Relaxed surfaces of Ca2Rh3Sb (R-3m)

Miller indices refer to the conventional cell with roughly a = 5.6 Å, c = 12.4 Å. A slab's termination, or an adsorbate's site, needn't be the most stable one. Unless it was free, the lattice is the bulk crystal's, which may come from another functional.

A (0001) slab with Ca2Sb beyond the crystal's formula (Ca8Rh9Sb4), relaxed in PBEsol:
21
Lattice="5.578 0 0 -2.789 4.8307 0 0 0 28.4862" pbc="T T F"
Ca 0 0 7.74
Sb 2.789 1.61 7.88
Ca 0 3.22 8.78
Rh 1.412 0.815 10.094
Rh 4.166 0.815 10.094
Rh 2.789 3.201 10.094
Ca 0 3.22 11.789
Sb 0 0 12.142
Ca 2.789 1.61 12.683
Rh 0 1.61 14.243
Rh -1.395 4.026 14.243
Rh 1.395 4.026 14.243
Ca 2.789 1.61 15.803
Sb 0 3.22 16.344
Ca 0 0 16.697
Rh 2.789 0.02 18.392
Rh 1.412 2.405 18.392
Rh 4.166 2.405 18.392
Ca 0 0 19.706
Sb 2.789 1.61 20.606
Ca 0 3.22 20.746

A (0001) slab with Ca2Sb2 beyond the crystal's formula (Ca14Rh18Sb8), relaxed in PBEsol:
40
Lattice="5.578 0 0 0 9.6614 0 0 0 28.4862" pbc="T T F"
Ca 0 0.003 7.766
Sb 2.789 1.599 7.955
Sb 0 6.467 7.977
Ca 0 3.415 8.507
Ca 2.789 7.75 8.625
Rh 2.789 3.246 10.035
Rh 1.406 0.806 10.082
Rh 4.172 0.806 10.082
Rh 1.39 5.608 10.091
Rh 4.188 5.608 10.091
Rh 0 8.044 10.105
Ca 0 3.219 11.646
Ca 2.789 8.052 11.711
Sb 0 0.008 12.155
Sb 2.789 4.822 12.153
Ca 2.789 1.622 12.652
Ca 0 6.432 12.671
Rh 0 1.619 14.234
Rh 1.395 4.026 14.243
Rh 4.184 4.026 14.243
Rh 1.395 8.856 14.243
Rh 4.184 8.856 14.243
Rh 2.789 6.432 14.252
Ca 2.789 1.619 15.815
Ca 0 6.429 15.834
Sb 0 3.229 16.334
Sb 2.789 8.043 16.332
Ca 2.789 4.832 16.84
Ca 0 9.66 16.775
Rh 2.789 0.008 18.381
Rh 1.399 2.443 18.395
Rh 4.179 2.443 18.395
Rh 1.383 7.246 18.404
Rh 4.195 7.246 18.404
Rh 0 4.806 18.451
Ca 0 0.301 19.861
Ca 2.789 4.636 19.979
Sb 2.789 1.584 20.509
Sb 0 6.452 20.531
Ca 2.789 8.048 20.72

A (0001) slab with Ca2Sb2 beyond the crystal's formula (Ca14Rh18Sb8), relaxed in PBEsol:
40
Lattice="5.578 0 0 0 9.6614 0 0 0 28.4862" pbc="T T F"
Ca 2.789 5.008 7.838
Ca 0 9.388 7.793
Sb 0 3.174 7.946
Sb 2.789 8.095 7.998
Ca 2.789 1.632 8.72
Rh 0 1.593 10.089
Rh 1.418 3.92 10.088
Rh 4.16 3.92 10.088
Rh 2.789 6.487 10.127
Rh 1.452 8.957 10.144
Rh 4.126 8.957 10.144
Ca 0 6.448 11.003
Ca 2.789 1.592 11.813
Sb 2.789 4.832 12.13
Sb 0 9.654 12.197
Ca 0 3.281 12.667
Ca 2.789 7.983 12.678
Rh 2.789 3.22 14.243
Rh 1.364 5.637 14.168
Rh 4.214 5.637 14.168
Rh 0 8.051 14.243
Rh 1.364 0.804 14.318
Rh 4.214 0.804 14.318
Ca 0 3.16 15.819
Ca 2.789 8.12 15.808
Sb 0 6.449 16.289
Sb 2.789 1.609 16.356
Ca 2.789 4.849 16.674
Ca 0 9.655 17.483
Rh 1.452 7.145 18.342
Rh 4.126 7.145 18.342
Rh 1.418 2.521 18.398
Rh 4.16 2.521 18.398
Rh 0 4.848 18.397
Rh 2.789 9.616 18.359
Ca 2.789 4.809 19.766
Sb 0 3.267 20.54
Sb 2.789 8.007 20.488
Ca 2.789 1.433 20.649
Ca 0 6.714 20.693
